Relaxed surfaces of Ni2Ga3 (P-3m1)

Miller indices refer to the conventional cell with roughly a = 4.0 Å, c = 4.9 Å. A slab's termination, or an adsorbate's site, needn't be the most stable one. Unless it was free, the lattice is the bulk crystal's, which may come from another functional.

A (01-11) slab with OH added as an adsorbate (18 Ga, 1 H, 12 Ni and 1 O atoms), relaxed in RPBE with the first 16 atoms held:
32
Lattice="2.0605 6.1055 0 -8.242 0 0 0 0 21.5446" pbc="T T F"
Ga -6.181 3.528 5.979
Ga -2.06 3.528 5.979
Ni -4.121 4.917 6.249
Ni 0 4.917 6.249
Ga -4.121 0.156 6.391
Ga 0 0.156 6.391
Ni -6.181 1.297 7.17
Ni -2.06 1.297 7.17
Ga -4.121 2.815 7.513
Ga 0 2.815 7.513
Ga -4.121 5.386 8.667
Ga 0 5.386 8.667
Ni -4.121 0.82 8.955
Ni 0 0.82 8.955
Ga -6.181 2.086 9.522
Ga -2.06 2.086 9.522
Ni -4.121 3.345 10.09
Ni -0.003 3.345 10.086
Ga -6.19 4.902 10.363
Ga -2.06 4.897 10.368
Ga -4.181 1.371 11.575
Ga 0.074 1.364 11.565
Ni -6.172 2.913 11.839
Ni -2.06 2.892 11.861
Ga -4.119 4.098 12.627
Ga 0.003 4.006 12.676
Ni -6.206 5.368 12.761
Ni -2.035 5.362 12.762
Ga -2.058 0.666 13.016
Ga -6.175 0.752 13.332
O -6.185 1.254 15.114
H -6.195 0.472 15.69

A (01-11) slab with OH added as an adsorbate (18 Ga, 1 H, 12 Ni and 1 O atoms), relaxed in RPBE with the first 16 atoms held:
32
Lattice="2.0605 6.1055 0 -8.242 0 0 0 0 21.5446" pbc="T T F"
Ga -6.181 3.528 5.979
Ga -2.06 3.528 5.979
Ni -4.121 4.917 6.249
Ni 0 4.917 6.249
Ga -4.121 0.156 6.391
Ga 0 0.156 6.391
Ni -6.181 1.297 7.17
Ni -2.06 1.297 7.17
Ga -4.121 2.815 7.513
Ga 0 2.815 7.513
Ga -4.121 5.386 8.667
Ga 0 5.386 8.667
Ni -4.121 0.82 8.955
Ni 0 0.82 8.955
Ga -6.181 2.086 9.522
Ga -2.06 2.086 9.522
Ni 0.002 3.35 10.08
Ni -4.131 3.352 10.081
Ga -2.053 4.883 10.359
Ga -6.205 4.925 10.459
Ga -4.11 1.352 11.485
Ga 0.047 1.352 11.533
Ni -6.173 2.884 11.878
Ni -2.034 2.887 11.863
Ga -4.118 4.054 12.592
Ga 0.006 4.041 12.657
Ni -2.083 5.384 12.765
Ni -6.213 5.401 12.939
Ga -2.092 0.673 13.019
Ga -6.096 0.767 13.215
O -7.357 0.303 14.634
H -4.901 5.741 15.223

A (11-20) slab (12 Ga and 8 Ni atoms), relaxed in RPBE:
20
Lattice="4.9538 0 0 0 7.1378 0 0 0 20.1615" pbc="T T F"
Ga 0 0 6.863
Ga 1.777 2.425 6.928
Ga 3.177 4.713 6.928
Ni 4.273 2.362 7.071
Ni 0.681 4.776 7.071
Ga 3.156 1.188 9.01
Ga 1.798 5.949 9.01
Ni 0.702 1.165 9.084
Ga 0 3.569 9.06
Ni 4.252 5.973 9.084
Ga 0 0 11.102
Ni 4.252 2.404 11.077
Ni 0.702 4.734 11.077
Ga 1.798 2.38 11.152
Ga 3.156 4.757 11.152
Ni 0.681 1.207 13.09
Ni 4.273 5.931 13.09
Ga 3.177 1.144 13.233
Ga 1.777 5.993 13.233
Ga 0 3.569 13.298

A (11-20) slab with H added as an adsorbate (12 Ga, 1 H and 8 Ni atoms), relaxed in RPBE with the first 10 atoms held:
21
Lattice="4.9538 0 0 0 7.1378 0 0 0 20.1615" pbc="T T F"
Ga 0 0 5.613
Ga 1.777 2.425 5.678
Ga 3.177 4.713 5.678
Ni 4.273 2.362 5.821
Ni 0.681 4.776 5.821
Ni 0.702 1.165 7.834
Ga 3.156 1.188 7.76
Ga 0 3.569 7.81
Ga 1.798 5.949 7.76
Ni 4.252 5.973 7.834
Ga 4.953 7.137 9.846
Ga 1.764 2.396 9.883
Ni 4.242 2.381 9.854
Ga 3.189 4.739 9.88
Ni 0.711 4.756 9.858
Ni 0.604 1.175 11.911
Ga 3.103 1.21 11.943
Ga 1.852 5.925 11.945
Ni 4.349 5.964 11.913
Ga 4.953 3.568 12.075
H 0.032 7.122 12.936

A (11-20) slab with H added as an adsorbate (12 Ga, 1 H and 8 Ni atoms), relaxed in RPBE with the first 10 atoms held:
21
Lattice="4.9538 0 0 0 7.1378 0 0 0 20.1615" pbc="T T F"
Ga 0 0 5.613
Ga 1.777 2.425 5.678
Ga 3.177 4.713 5.678
Ni 4.273 2.362 5.821
Ni 0.681 4.776 5.821
Ni 0.702 1.165 7.834
Ga 3.156 1.188 7.76
Ga 0 3.569 7.81
Ga 1.798 5.949 7.76
Ni 4.252 5.973 7.834
Ni 0.696 4.723 9.845
Ga 0.069 0.001 9.865
Ga 1.798 2.396 9.859
Ni 4.249 2.378 9.857
Ga 3.156 4.777 9.883
Ni 0.707 1.318 11.898
Ni 4.252 5.972 11.852
Ga 3.213 1.119 11.993
Ga 4.847 3.614 12.049
Ga 1.757 5.965 11.973
H 1.755 1.863 12.936

A (11-20) slab with OH added as an adsorbate (12 Ga, 1 H, 8 Ni and 1 O atoms), relaxed in RPBE with the first 10 atoms held:
22
Lattice="4.9538 0 0 0 7.1378 0 0 0 20.1615" pbc="T T F"
Ga 0 0 5.613
Ga 1.777 2.425 5.678
Ga 3.177 4.713 5.678
Ni 4.273 2.362 5.821
Ni 0.681 4.776 5.821
Ni 0.702 1.165 7.834
Ga 3.156 1.188 7.76
Ga 0 3.569 7.81
Ga 1.798 5.949 7.76
Ni 4.252 5.973 7.834
Ga 0.008 0.011 9.811
Ga 1.8 2.355 9.903
Ni 4.251 2.41 9.865
Ni 0.67 4.722 9.9
Ga 3.124 4.751 9.894
Ni 4.219 5.985 11.717
Ni 0.672 1.134 11.833
Ga 3.158 1.129 12.013
Ga 1.77 5.938 12.037
Ga 0.108 3.518 12.082
O 1.293 4.481 13.432
H 2.041 3.953 13.772

A (11-20) slab with OH added as an adsorbate (12 Ga, 1 H, 8 Ni and 1 O atoms), relaxed in RPBE with the first 10 atoms held:
22
Lattice="4.9538 0 0 0 7.1378 0 0 0 20.1615" pbc="T T F"
Ga 0 0 5.613
Ga 1.777 2.425 5.678
Ga 3.177 4.713 5.678
Ni 4.273 2.362 5.821
Ni 0.681 4.776 5.821
Ni 0.702 1.165 7.834
Ga 3.156 1.188 7.76
Ga 0 3.569 7.81
Ga 1.798 5.949 7.76
Ni 4.252 5.973 7.834
Ni 0.706 4.729 9.826
Ga 3.16 4.762 9.839
Ga 0.096 0.005 9.868
Ga 1.801 2.382 9.869
Ni 4.25 2.368 9.897
Ni 4.225 5.953 11.821
Ni 0.696 1.321 11.899
Ga 1.744 5.929 11.922
Ga 4.799 3.636 11.993
Ga 3.277 1.07 12.052
O 2.001 1.618 13.446
H 2.081 2.556 13.694
